Relaxed structures from a DFT study of these cases:
- trimethylgallium adsorbed on a full inhibitor layer of aniline (bound by aniline → C6H6N* + ½ H2; 2.6 per nm²) on bare Mo(110)
- the reaction [C6H5N]H* + GaMe3 → [C6H5N]GaMe2* + CH4 (GaMe3 = trimethylgallium) at a full inhibitor layer of aniline (bound by aniline → C6H6N* + ½ H2; 2.6 per nm²) on bare Mo(110)
- the reaction GaMe3 → C3H8Ga* + H* (by C-H scission; GaMe3 = trimethylgallium) at a full inhibitor layer of aniline (bound by aniline → C6H6N* + ½ H2; 2.6 per nm²) on bare Mo(110)
- the reaction GaMe3 → GaMe2* + Me* (GaMe3 = trimethylgallium) at a full inhibitor layer of aniline (bound by aniline → C6H6N* + ½ H2; 2.6 per nm²) on bare Mo(110)
- trimethylgallium adsorbed on a full inhibitor layer of aniline (bound by aniline → C6H6N* + ½ H2; 2.6 per nm²), less one molecule per cell, on bare Mo(110)
- the reaction GaMe3 → GaMe2* + Me* (GaMe3 = trimethylgallium) at a full inhibitor layer of aniline (bound by aniline → C6H6N* + ½ H2; 2.6 per nm²), less one molecule per cell, on bare Mo(110)

They can include metastable forms and reference structures, such as a clean host or a free molecule. Learned potentials proposed many of the starting structures, and made any amorphous part.

A slab (C27GaH33Mo88N4), relaxed in r2SCAN+rVV10 with the first 44 atoms held:
153
Lattice="12.9631 0 0 -6.1003 11.8623 0 0 0 25" pbc="T T F"
Mo 6.482 0 6
Mo 9.15 0.539 6
Mo 11.819 1.078 6
Mo 1.525 1.618 6
Mo 4.194 2.157 6
Mo 6.863 2.696 6
Mo 9.532 3.235 6
Mo -0.762 3.774 6
Mo 1.906 4.314 6
Mo 4.575 4.853 6
Mo 7.244 5.392 6
Mo -3.05 5.931 6
Mo -0.381 6.47 6
Mo 2.288 7.01 6
Mo 4.957 7.549 6
Mo 7.625 8.088 6
Mo -2.669 8.627 6
Mo 0 9.166 6
Mo 2.669 9.706 6
Mo 5.338 10.245 6
Mo -4.957 10.784 6
Mo -2.288 11.323 6
Mo 0 0 8.223
Mo 2.669 0.539 8.223
Mo 5.338 1.078 8.223
Mo 8.007 1.618 8.223
Mo 10.676 2.157 8.223
Mo 0.381 2.696 8.223
Mo 3.05 3.235 8.223
Mo 5.719 3.774 8.223
Mo 8.388 4.314 8.223
Mo -1.906 4.853 8.223
Mo 0.763 5.392 8.223
Mo 3.431 5.931 8.223
Mo 6.1 6.47 8.223
Mo 8.769 7.01 8.223
Mo -1.525 7.549 8.223
Mo 1.144 8.088 8.223
Mo 3.813 8.627 8.223
Mo 6.482 9.166 8.223
Mo -3.813 9.706 8.223
Mo -1.144 10.245 8.223
Mo 1.525 10.784 8.223
Mo 4.194 11.323 8.223
Mo 11.821 1.066 10.436
Mo 1.514 1.601 10.38
Mo 6.866 2.682 10.439
Mo 9.54 3.237 10.445
Mo 4.588 4.856 10.429
Mo 2.29 6.993 10.438
Mo 4.948 7.529 10.378
Mo -2.666 8.612 10.437
Mo 0.003 9.163 10.434
Mo -4.944 10.787 10.43
Mo 6.474 0.043 10.461
Mo 9.172 0.539 10.516
Mo 4.185 2.156 10.475
Mo -0.791 3.801 10.462
Mo 1.915 4.31 10.475
Mo 7.234 5.408 10.455
Mo -3.054 5.974 10.467
Mo -0.359 6.466 10.52
Mo 7.619 8.087 10.476
Mo 2.64 9.73 10.454
Mo 5.347 10.241 10.47
Mo -2.3 11.341 10.455
Mo 8.465 4.297 12.523
Mo 3.934 8.592 12.54
Mo -1.069 10.223 12.527
Mo 2.709 0.55 12.608
Mo 0.496 2.656 12.553
Mo 3.032 3.253 12.574
Mo 5.636 3.765 12.627
Mo 3.439 5.922 12.645
Mo 6.145 6.478 12.609
Mo 6.466 9.184 12.573
Mo -3.888 9.7 12.631
Mo 1.57 10.763 12.602
Mo 6.867 11.85 12.636
Mo 7.973 1.696 12.746
Mo 10.756 2.134 12.706
Mo -1.844 4.835 12.653
Mo -1.546 7.621 12.738
Mo 1.229 8.073 12.702
Mo 4.132 11.371 12.749
Mo 5.326 1.03 12.797
Mo 0.701 5.437 12.754
Mo 8.765 6.96 12.788
N 7.369 5.871 14.338
N -2.174 11.832 14.342
N 2.719 10.537 14.39
C 7.078 4.451 14.473
N -0.8 4.6 14.486
C -2.446 10.411 14.485
C -0.692 3.162 14.56
C 2.796 9.111 14.557
C 0.771 1.148 14.713
C 0.645 2.602 14.71
C 8.155 3.481 14.653
C 1.779 6.853 14.738
C 4.238 7.09 14.722
C 4.122 8.544 14.708
C -1.355 9.466 14.687
C 11.277 0.883 14.771
C 6.531 1.617 14.849
C 5.457 2.603 14.811
C 5.743 4.014 14.793
C -2.97 7.578 14.821
C 1.624 8.297 14.832
C -4.054 8.551 14.811
C -3.78 9.962 14.799
C 12.604 0.284 14.852
C 7.895 2.086 14.932
C 11.117 2.323 14.851
C 3.098 6.241 14.853
C -1.607 8.057 14.92
H 9.104 3.891 14.972
H 1.731 0.778 15.06
H 5.192 6.71 15.075
H -0.426 9.89 15.051
H 10.483 0.296 15.225
H 4.497 2.338 15.245
H 1.399 3.202 15.215
H 0.974 6.265 15.167
H 7.954 8.266 15.243
H 4.89 9.145 15.191
H -4.484 10.644 15.249
H 2.506 11.048 15.247
H 3.94 0.434 15.254
H 6.326 0.664 15.326
H 5.049 4.7 15.252
H 7.397 6.328 15.254
H -3.17 6.619 15.28
H 10.301 2.737 15.428
H 3.18 5.314 15.412
H 0.828 8.716 15.433
H 6.604 11.219 15.408
H 8.597 1.537 15.55
H -0.902 7.517 15.55
Ga -1.033 5.069 16.323
H 9.313 5.041 16.641
H 1.45 4.771 17.005
C 10.207 5.104 17.258
H 7.107 3.572 17.386
C 0.568 5.23 17.45
H 6.747 5.301 17.564
H 0.799 6.283 17.632
H -2.807 6.02 17.853
C 6.637 4.319 18.023
H 10.197 4.262 17.957
H 5.579 4.091 18.131
H 0.37 4.762 18.417
H 7.114 4.326 19.001

A slab (C26GaH29Mo88N4), relaxed in r2SCAN+rVV10 with the first 44 atoms held:
148
Lattice="12.9631 0 0 -6.1003 11.8623 0 0 0 25" pbc="T T F"
Mo 6.482 0 6
Mo 9.15 0.539 6
Mo 11.819 1.078 6
Mo 1.525 1.618 6
Mo 4.194 2.157 6
Mo 6.863 2.696 6
Mo 9.532 3.235 6
Mo -0.762 3.774 6
Mo 1.906 4.314 6
Mo 4.575 4.853 6
Mo 7.244 5.392 6
Mo -3.05 5.931 6
Mo -0.381 6.47 6
Mo 2.288 7.01 6
Mo 4.957 7.549 6
Mo 7.625 8.088 6
Mo -2.669 8.627 6
Mo 0 9.166 6
Mo 2.669 9.706 6
Mo 5.338 10.245 6
Mo -4.957 10.784 6
Mo -2.288 11.323 6
Mo 0 0 8.223
Mo 2.669 0.539 8.223
Mo 5.338 1.078 8.223
Mo 8.007 1.618 8.223
Mo 10.676 2.157 8.223
Mo 0.381 2.696 8.223
Mo 3.05 3.235 8.223
Mo 5.719 3.774 8.223
Mo 8.388 4.314 8.223
Mo -1.906 4.853 8.223
Mo 0.763 5.392 8.223
Mo 3.431 5.931 8.223
Mo 6.1 6.47 8.223
Mo 8.769 7.01 8.223
Mo -1.525 7.549 8.223
Mo 1.144 8.088 8.223
Mo 3.813 8.627 8.223
Mo 6.482 9.166 8.223
Mo -3.813 9.706 8.223
Mo -1.144 10.245 8.223
Mo 1.525 10.784 8.223
Mo 4.194 11.323 8.223
Mo 11.821 1.066 10.436
Mo 1.514 1.601 10.38
Mo 6.865 2.683 10.44
Mo 9.54 3.237 10.444
Mo 4.588 4.856 10.429
Mo 2.29 6.993 10.438
Mo 4.948 7.529 10.379
Mo -2.667 8.611 10.437
Mo 0.003 9.163 10.434
Mo -4.944 10.787 10.43
Mo 6.474 0.043 10.462
Mo 9.172 0.539 10.515
Mo 4.185 2.156 10.475
Mo -0.791 3.801 10.462
Mo 1.916 4.31 10.475
Mo 7.234 5.408 10.455
Mo -3.054 5.974 10.467
Mo -0.36 6.466 10.519
Mo 7.619 8.087 10.477
Mo 2.64 9.73 10.454
Mo 5.347 10.241 10.47
Mo -2.301 11.341 10.454
Mo 8.465 4.297 12.523
Mo 3.933 8.592 12.54
Mo -1.07 10.224 12.527
Mo 2.709 0.55 12.607
Mo 0.495 2.656 12.553
Mo 3.032 3.254 12.574
Mo 5.636 3.765 12.631
Mo 3.439 5.923 12.644
Mo 6.145 6.476 12.609
Mo 6.466 9.184 12.573
Mo -3.887 9.7 12.631
Mo 1.569 10.763 12.601
Mo -6.096 11.851 12.637
Mo 7.973 1.696 12.745
Mo 10.756 2.134 12.705
Mo -1.844 4.836 12.653
Mo -1.546 7.62 12.736
Mo 1.228 8.073 12.701
Mo 4.132 11.371 12.748
Mo 5.326 1.03 12.797
Mo 0.701 5.437 12.754
Mo 8.766 6.96 12.788
N 7.369 5.872 14.34
N -2.175 11.835 14.343
N 2.72 10.538 14.389
C 7.079 4.452 14.478
N -0.805 4.6 14.487
C -2.445 10.415 14.485
C -0.695 3.163 14.56
C 2.796 9.113 14.557
C 0.772 1.151 14.713
C 0.643 2.604 14.711
C 8.157 3.48 14.652
C 1.776 6.856 14.739
C 4.235 7.091 14.725
C 4.12 8.544 14.709
C -1.354 9.47 14.689
C 11.278 0.882 14.77
C 6.534 1.616 14.847
C 5.46 2.602 14.815
C 5.747 4.014 14.803
C -2.968 7.581 14.82
C 1.623 8.3 14.831
C -4.053 8.553 14.809
C -3.78 9.964 14.799
C 12.605 0.285 14.853
C 7.897 2.085 14.93
C 11.115 2.322 14.851
C 3.094 6.243 14.853
C -1.605 8.061 14.919
H 9.108 3.89 14.967
H 1.732 0.782 15.06
H 5.189 6.71 15.076
H -0.425 9.896 15.053
H 10.483 0.294 15.223
H 4.5 2.336 15.247
H 1.396 3.205 15.215
H 0.97 6.269 15.169
H 7.956 8.268 15.242
H 4.89 9.145 15.19
H -4.484 10.646 15.249
H 2.507 11.051 15.246
H 3.937 0.438 15.254
H 6.33 0.662 15.323
H 5.047 4.7 15.252
H 7.393 6.333 15.254
H -3.167 6.622 15.28
H 10.298 2.734 15.426
H 3.175 5.316 15.411
H 0.826 8.72 15.431
H 6.606 11.221 15.409
H 8.598 1.537 15.549
H -0.899 7.52 15.548
Ga -1.048 5.07 16.322
H 9.296 5.048 16.64
H 1.434 4.789 17.014
C 10.19 5.092 17.257
C 0.547 5.244 17.454
H 0.771 6.298 17.634
H 10.179 4.234 17.936
H -2.814 5.994 17.874
H 0.349 4.777 18.422

A slab (C21GaH27Mo88N3), relaxed in r2SCAN+rVV10 with the first 44 atoms held:
140
Lattice="12.9631 0 0 -6.1003 11.8623 0 0 0 25" pbc="T T F"
Mo 6.482 0 6
Mo 9.15 0.539 6
Mo 11.819 1.078 6
Mo 1.525 1.618 6
Mo 4.194 2.157 6
Mo 6.863 2.696 6
Mo 9.532 3.235 6
Mo -0.762 3.774 6
Mo 1.906 4.314 6
Mo 4.575 4.853 6
Mo 7.244 5.392 6
Mo -3.05 5.931 6
Mo -0.381 6.47 6
Mo 2.288 7.01 6
Mo 4.957 7.549 6
Mo 7.625 8.088 6
Mo -2.669 8.627 6
Mo 0 9.166 6
Mo 2.669 9.706 6
Mo 5.338 10.245 6
Mo -4.957 10.784 6
Mo -2.288 11.323 6
Mo 0 0 8.223
Mo 2.669 0.539 8.223
Mo 5.338 1.078 8.223
Mo 8.007 1.618 8.223
Mo 10.676 2.157 8.223
Mo 0.381 2.696 8.223
Mo 3.05 3.235 8.223
Mo 5.719 3.774 8.223
Mo 8.388 4.314 8.223
Mo -1.906 4.853 8.223
Mo 0.763 5.392 8.223
Mo 3.431 5.931 8.223
Mo 6.1 6.47 8.223
Mo 8.769 7.01 8.223
Mo -1.525 7.549 8.223
Mo 1.144 8.088 8.223
Mo 3.813 8.627 8.223
Mo 6.482 9.166 8.223
Mo -3.813 9.706 8.223
Mo -1.144 10.245 8.223
Mo 1.525 10.784 8.223
Mo 4.194 11.323 8.223
Mo 11.819 1.054 10.435
Mo 1.537 1.572 10.401
Mo 6.877 2.699 10.434
Mo 9.54 3.225 10.443
Mo -0.787 3.798 10.446
Mo 4.581 4.861 10.434
Mo 7.226 5.398 10.448
Mo 2.283 7.001 10.447
Mo 4.943 7.534 10.385
Mo -4.944 10.764 10.437
Mo 6.482 0.046 10.452
Mo 9.17 0.537 10.516
Mo 4.196 2.169 10.459
Mo 1.916 4.314 10.472
Mo -3.058 5.965 10.456
Mo -0.365 6.474 10.512
Mo 7.624 8.09 10.476
Mo -2.663 8.624 10.48
Mo -0.008 9.171 10.454
Mo 2.63 9.728 10.463
Mo 5.337 10.242 10.469
Mo -2.282 11.324 10.465
Mo 0.494 2.658 12.489
Mo 2.686 0.546 12.554
Mo 3.015 3.274 12.585
Mo 5.643 3.775 12.624
Mo 8.447 4.31 12.586
Mo -1.845 4.817 12.601
Mo 3.435 5.942 12.647
Mo 6.136 6.478 12.613
Mo 8.762 6.941 12.614
Mo 3.91 8.595 12.551
Mo 6.486 9.166 12.572
Mo -1.11 10.288 12.558
Mo 1.526 10.764 12.617
Mo 5.348 1.076 12.683
Mo 8.009 1.704 12.726
Mo 10.769 2.11 12.713
Mo 0.717 5.452 12.75
Mo -1.576 7.605 12.743
Mo 1.181 8.079 12.728
Mo -3.851 9.69 12.707
Mo 4.134 11.351 12.747
Mo 6.846 11.823 12.658
N 7.439 5.792 14.28
N -0.607 4.545 14.36
N 2.704 10.574 14.39
C -0.503 3.126 14.531
C 7.116 4.391 14.497
H 7.901 9.657 14.527
C 0.959 1.103 14.613
C 0.843 2.568 14.631
H -1.9 6.504 14.612
C 2.738 9.151 14.584
C 8.189 3.425 14.722
C 4.056 8.561 14.725
C 11.459 0.873 14.802
C 6.527 1.587 14.791
C 11.292 2.314 14.839
C 5.464 2.578 14.8
C 5.763 3.984 14.799
C 1.676 6.924 14.836
C 4.151 7.111 14.764
C 12.779 0.271 14.86
H 1.933 0.706 14.932
C 7.898 2.026 14.932
C 2.992 6.289 14.879
C 1.559 8.366 14.883
Ga -2.155 9.339 14.862
H 1.611 3.159 15.133
H 9.117 3.822 15.12
H 7.76 6.252 15.135
H 5.1 6.714 15.114
H 6.29 0.605 15.19
H 4.504 2.283 15.213
H -0.815 5.047 15.225
H 4.836 9.158 15.192
C -4.202 9.499 15.222
H 2.467 11.1 15.231
H 10.665 0.281 15.255
H 5.078 4.68 15.259
H 0.878 6.361 15.307
C -1.797 7.361 15.311
H 0.697 8.838 15.335
H 10.503 2.74 15.446
H 3.071 5.339 15.397
H 6.799 11.209 15.41
H 8.579 1.441 15.541
H 8.532 8.576 15.76
H -0.857 7.264 15.854
H -4.255 10.342 15.915
H -2.626 7.202 16.007
C -1.36 10.432 16.334
H -0.271 10.498 16.294
H -1.764 11.447 16.285
H -1.639 9.997 17.298

A slab (C21GaH27Mo88N3), relaxed in r2SCAN+rVV10 with the first 44 atoms held:
140
Lattice="12.9631 0 0 -6.1003 11.8623 0 0 0 25" pbc="T T F"
Mo 6.482 0 6
Mo 9.15 0.539 6
Mo 11.819 1.078 6
Mo 1.525 1.618 6
Mo 4.194 2.157 6
Mo 6.863 2.696 6
Mo 9.532 3.235 6
Mo -0.762 3.774 6
Mo 1.906 4.314 6
Mo 4.575 4.853 6
Mo 7.244 5.392 6
Mo -3.05 5.931 6
Mo -0.381 6.47 6
Mo 2.288 7.01 6
Mo 4.957 7.549 6
Mo 7.625 8.088 6
Mo -2.669 8.627 6
Mo 0 9.166 6
Mo 2.669 9.706 6
Mo 5.338 10.245 6
Mo -4.957 10.784 6
Mo -2.288 11.323 6
Mo 0 0 8.223
Mo 2.669 0.539 8.223
Mo 5.338 1.078 8.223
Mo 8.007 1.618 8.223
Mo 10.676 2.157 8.223
Mo 0.381 2.696 8.223
Mo 3.05 3.235 8.223
Mo 5.719 3.774 8.223
Mo 8.388 4.314 8.223
Mo -1.906 4.853 8.223
Mo 0.763 5.392 8.223
Mo 3.431 5.931 8.223
Mo 6.1 6.47 8.223
Mo 8.769 7.01 8.223
Mo -1.525 7.549 8.223
Mo 1.144 8.088 8.223
Mo 3.813 8.627 8.223
Mo 6.482 9.166 8.223
Mo -3.813 9.706 8.223
Mo -1.144 10.245 8.223
Mo 1.525 10.784 8.223
Mo 4.194 11.323 8.223
Mo 11.818 1.054 10.437
Mo 1.536 1.572 10.398
Mo 6.875 2.695 10.425
Mo 9.544 3.227 10.447
Mo -0.783 3.8 10.442
Mo 4.576 4.855 10.428
Mo -3.062 5.953 10.444
Mo 4.947 7.543 10.393
Mo -4.95 10.753 10.446
Mo -2.275 11.342 10.43
Mo 6.483 0.045 10.453
Mo 9.171 0.537 10.514
Mo 4.193 2.17 10.461
Mo 1.918 4.317 10.472
Mo 7.228 5.398 10.451
Mo -0.362 6.477 10.515
Mo 2.283 7.01 10.456
Mo 7.619 8.077 10.477
Mo -2.672 8.61 10.494
Mo -0.004 9.179 10.454
Mo 2.632 9.729 10.476
Mo 5.329 10.245 10.466
Mo 2.674 0.524 12.548
Mo 0.491 2.67 12.48
Mo 8.464 4.303 12.549
Mo 3.012 3.278 12.587
Mo 5.643 3.762 12.624
Mo -1.844 4.833 12.608
Mo 3.425 5.944 12.644
Mo 6.114 6.429 12.602
Mo 3.939 8.588 12.578
Mo 6.542 9.134 12.623
Mo -3.841 9.708 12.634
Mo -1.126 10.294 12.559
Mo 1.545 10.781 12.627
Mo 5.351 1.066 12.676
Mo 8.018 1.697 12.728
Mo 10.78 2.112 12.715
Mo 8.713 6.937 12.703
Mo -1.588 7.581 12.678
Mo 4.152 11.342 12.745
Mo 6.848 11.825 12.663
Mo 0.709 5.466 12.761
Mo 1.174 8.099 12.76
N 7.349 5.821 14.326
N -0.618 4.557 14.371
N 2.717 10.572 14.396
C -0.498 3.135 14.524
C 7.08 4.4 14.482
C 8.089 8.882 14.494
C 0.997 1.133 14.582
C 0.863 2.598 14.611
C 2.733 9.147 14.58
C 8.175 3.443 14.684
C 4.046 8.548 14.746
C 11.505 0.862 14.808
C 6.547 1.573 14.792
C 11.313 2.303 14.845
C 5.466 2.545 14.796
C 5.744 3.955 14.803
C 4.129 7.098 14.771
H 7.003 8.95 14.76
Ga -1.619 9.213 14.84
C -0.126 0.281 14.856
H 1.984 0.748 14.886
C 7.906 2.042 14.923
C 2.964 6.281 14.882
H -2.1 6.508 14.903
C 1.654 6.929 14.854
H 8.431 7.933 14.929
C 1.554 8.373 14.917
H 1.619 3.192 15.129
H 9.104 3.85 15.071
H 5.073 6.689 15.118
H -4.399 9.672 15.104
H 6.331 0.586 15.193
H 4.51 2.234 15.206
H -0.826 5.047 15.241
H 7.443 6.287 15.231
H 2.498 11.101 15.241
H 10.721 0.258 15.26
H 5.04 4.638 15.255
H 0.853 6.38 15.335
H 4.805 9.138 15.252
H 3.042 5.333 15.405
H 6.886 11.212 15.388
H 8.602 1.48 15.537
H 10.521 2.717 15.46
H 0.764 8.848 15.485
C -1.886 7.348 15.576
H -1.014 7.116 16.195
H -2.755 7.445 16.235
H -1.645 11.436 16.187
C -1.512 10.385 16.444
H -0.549 10.268 16.951
H -2.293 10.091 17.151

A slab (C21GaH27Mo88N3), relaxed in r2SCAN+rVV10 with the first 44 atoms held:
140
Lattice="12.9631 0 0 -6.1003 11.8623 0 0 0 25" pbc="T T F"
Mo 6.482 0 6
Mo 9.15 0.539 6
Mo 11.819 1.078 6
Mo 1.525 1.618 6
Mo 4.194 2.157 6
Mo 6.863 2.696 6
Mo 9.532 3.235 6
Mo -0.762 3.774 6
Mo 1.906 4.314 6
Mo 4.575 4.853 6
Mo 7.244 5.392 6
Mo -3.05 5.931 6
Mo -0.381 6.47 6
Mo 2.288 7.01 6
Mo 4.957 7.549 6
Mo 7.625 8.088 6
Mo -2.669 8.627 6
Mo 0 9.166 6
Mo 2.669 9.706 6
Mo 5.338 10.245 6
Mo -4.957 10.784 6
Mo -2.288 11.323 6
Mo 0 0 8.223
Mo 2.669 0.539 8.223
Mo 5.338 1.078 8.223
Mo 8.007 1.618 8.223
Mo 10.676 2.157 8.223
Mo 0.381 2.696 8.223
Mo 3.05 3.235 8.223
Mo 5.719 3.774 8.223
Mo 8.388 4.314 8.223
Mo -1.906 4.853 8.223
Mo 0.763 5.392 8.223
Mo 3.431 5.931 8.223
Mo 6.1 6.47 8.223
Mo 8.769 7.01 8.223
Mo -1.525 7.549 8.223
Mo 1.144 8.088 8.223
Mo 3.813 8.627 8.223
Mo 6.482 9.166 8.223
Mo -3.813 9.706 8.223
Mo -1.144 10.245 8.223
Mo 1.525 10.784 8.223
Mo 4.194 11.323 8.223
Mo 11.817 1.055 10.437
Mo 1.538 1.571 10.399
Mo 6.873 2.696 10.423
Mo 9.544 3.229 10.45
Mo -0.783 3.8 10.443
Mo 4.574 4.858 10.43
Mo 9.896 5.949 10.434
Mo 4.946 7.544 10.394
Mo -4.95 10.756 10.444
Mo -2.272 11.337 10.442
Mo 6.481 0.043 10.458
Mo 9.171 0.539 10.513
Mo 4.194 2.169 10.462
Mo 1.919 4.317 10.474
Mo 7.227 5.401 10.451
Mo -0.359 6.473 10.503
Mo 2.282 7.012 10.457
Mo 7.618 8.078 10.476
Mo -2.672 8.608 10.488
Mo -0.004 9.187 10.456
Mo 2.632 9.73 10.477
Mo 5.328 10.245 10.465
Mo 0.49 2.669 12.484
Mo 8.46 4.306 12.545
Mo 2.674 0.526 12.551
Mo 3.012 3.28 12.587
Mo 5.644 3.764 12.623
Mo -1.842 4.847 12.615
Mo 3.425 5.945 12.647
Mo 6.114 6.434 12.602
Mo -1.588 7.573 12.624
Mo 3.935 8.591 12.575
Mo 6.543 9.134 12.621
Mo -3.843 9.698 12.633
Mo -1.126 10.276 12.585
Mo 1.547 10.782 12.628
Mo 5.351 1.067 12.672
Mo 8.018 1.698 12.725
Mo 10.781 2.118 12.717
Mo 8.718 6.936 12.721
Mo 4.153 11.348 12.748
Mo 6.85 11.829 12.658
Mo 0.707 5.474 12.764
Mo 1.169 8.102 12.767
N 7.35 5.832 14.328
N -0.623 4.571 14.377
N 2.719 10.574 14.397
C -0.502 3.148 14.529
C 7.086 4.411 14.481
C 8.093 8.883 14.5
C 0.992 1.143 14.581
C 0.858 2.609 14.614
C 2.734 9.149 14.579
C 8.183 3.458 14.684
C 4.047 8.548 14.743
C 11.503 0.873 14.819
C 6.559 1.583 14.791
C 11.311 2.312 14.849
C 5.476 2.552 14.796
C 5.75 3.962 14.802
C 4.125 7.098 14.779
H 7.007 8.959 14.762
C -0.131 0.29 14.856
H 1.979 0.758 14.883
C 7.917 2.055 14.921
C 2.962 6.283 14.886
C 1.651 6.932 14.859
C 1.555 8.378 14.922
Ga -1.612 9.067 14.857
H 8.435 7.94 14.95
H 1.615 3.201 15.132
H 9.11 3.869 15.069
H 5.069 6.689 15.127
H -4.391 9.681 15.096
H 6.349 0.6 15.199
H 4.52 2.24 15.206
H -0.835 5.063 15.244
H 7.436 6.298 15.234
H 4.808 9.141 15.242
H 2.494 11.101 15.241
H 10.719 0.271 15.273
H 5.046 4.644 15.253
H 0.85 6.387 15.346
H -2.263 6.495 15.292
H 10.51 2.73 15.45
H 3.039 5.33 15.399
H 6.884 11.218 15.382
H 8.614 1.493 15.533
H 0.774 8.856 15.501
C -1.931 7.357 15.874
H -1.58 11.474 15.892
C -1.467 10.463 16.28
H -1.027 7.106 16.436
H -2.715 7.599 16.598
H -0.51 10.389 16.806
H -2.26 10.276 17.012

A slab (C21GaH27Mo88N3), relaxed in r2SCAN+rVV10 with the first 44 atoms held:
140
Lattice="12.9631 0 0 -6.1003 11.8623 0 0 0 25" pbc="T T F"
Mo 6.482 0 6
Mo 9.15 0.539 6
Mo 11.819 1.078 6
Mo 1.525 1.618 6
Mo 4.194 2.157 6
Mo 6.863 2.696 6
Mo 9.532 3.235 6
Mo -0.762 3.774 6
Mo 1.906 4.314 6
Mo 4.575 4.853 6
Mo 7.244 5.392 6
Mo -3.05 5.931 6
Mo -0.381 6.47 6
Mo 2.288 7.01 6
Mo 4.957 7.549 6
Mo 7.625 8.088 6
Mo -2.669 8.627 6
Mo 0 9.166 6
Mo 2.669 9.706 6
Mo 5.338 10.245 6
Mo -4.957 10.784 6
Mo -2.288 11.323 6
Mo 0 0 8.223
Mo 2.669 0.539 8.223
Mo 5.338 1.078 8.223
Mo 8.007 1.618 8.223
Mo 10.676 2.157 8.223
Mo 0.381 2.696 8.223
Mo 3.05 3.235 8.223
Mo 5.719 3.774 8.223
Mo 8.388 4.314 8.223
Mo -1.906 4.853 8.223
Mo 0.763 5.392 8.223
Mo 3.431 5.931 8.223
Mo 6.1 6.47 8.223
Mo 8.769 7.01 8.223
Mo -1.525 7.549 8.223
Mo 1.144 8.088 8.223
Mo 3.813 8.627 8.223
Mo 6.482 9.166 8.223
Mo -3.813 9.706 8.223
Mo -1.144 10.245 8.223
Mo 1.525 10.784 8.223
Mo 4.194 11.323 8.223
Mo 11.817 1.055 10.438
Mo 1.538 1.57 10.4
Mo 6.873 2.697 10.424
Mo 9.545 3.23 10.449
Mo -0.783 3.8 10.444
Mo 4.575 4.858 10.429
Mo 9.895 5.948 10.433
Mo 4.946 7.544 10.393
Mo -4.95 10.757 10.444
Mo -2.272 11.336 10.443
Mo 6.481 0.042 10.458
Mo 9.171 0.539 10.512
Mo 4.194 2.168 10.461
Mo 1.92 4.316 10.472
Mo 7.227 5.401 10.452
Mo -0.359 6.472 10.501
Mo 2.282 7.011 10.457
Mo 7.618 8.079 10.474
Mo -2.673 8.608 10.488
Mo -0.004 9.187 10.456
Mo 2.633 9.73 10.477
Mo 5.329 10.245 10.466
Mo 0.489 2.67 12.48
Mo 8.462 4.306 12.548
Mo 2.673 0.525 12.553
Mo 3.01 3.279 12.586
Mo 5.641 3.763 12.622
Mo -1.841 4.849 12.618
Mo 3.424 5.946 12.646
Mo 6.117 6.435 12.603
Mo -1.588 7.572 12.62
Mo 3.937 8.588 12.577
Mo 6.543 9.133 12.62
Mo -3.845 9.696 12.633
Mo -1.126 10.275 12.586
Mo 1.546 10.783 12.628
Mo 5.35 1.067 12.672
Mo 8.018 1.698 12.723
Mo 10.778 2.117 12.717
Mo 8.722 6.937 12.717
Mo 4.154 11.347 12.747
Mo 6.848 11.829 12.664
Mo 0.71 5.475 12.765
Mo 1.171 8.101 12.764
N 7.349 5.824 14.325
N -0.619 4.569 14.376
N 2.721 10.578 14.396
C -0.496 3.146 14.528
C 7.082 4.404 14.482
C 8.092 8.88 14.502
C 0.999 1.141 14.584
C 0.864 2.607 14.612
C 2.734 9.152 14.579
C 8.18 3.452 14.689
C 4.045 8.548 14.743
C 11.509 0.869 14.812
C 6.557 1.577 14.792
C 11.316 2.31 14.844
C 5.473 2.545 14.794
C 5.746 3.955 14.801
C 4.119 7.096 14.768
H 7.003 8.945 14.755
C -0.123 0.288 14.86
H 1.986 0.757 14.887
C 7.915 2.05 14.923
C 2.95 6.286 14.883
C 1.643 6.94 14.864
H 8.436 7.935 14.95
C 1.553 8.385 14.922
Ga -1.641 9.064 14.855
H 1.621 3.201 15.128
H 9.107 3.863 15.075
H 5.061 6.683 15.117
H -4.406 9.677 15.108
H 6.346 0.593 15.199
H 4.517 2.232 15.203
H -0.825 5.061 15.245
H 7.443 6.29 15.23
H 2.499 11.105 15.24
H 10.724 0.265 15.265
H 5.041 4.637 15.253
H -2.247 6.491 15.317
H 4.804 9.134 15.252
H 3.026 5.336 15.404
H 0.839 6.4 15.352
H 6.891 11.216 15.386
H 8.613 1.487 15.533
H 10.521 2.724 15.456
H 0.767 8.869 15.489
H -1.677 11.486 15.843
C -1.938 7.365 15.893
C -1.505 10.49 16.25
H -1.031 7.14 16.463
H -2.731 7.597 16.611
H -0.525 10.473 16.738
H -2.258 10.284 17.017
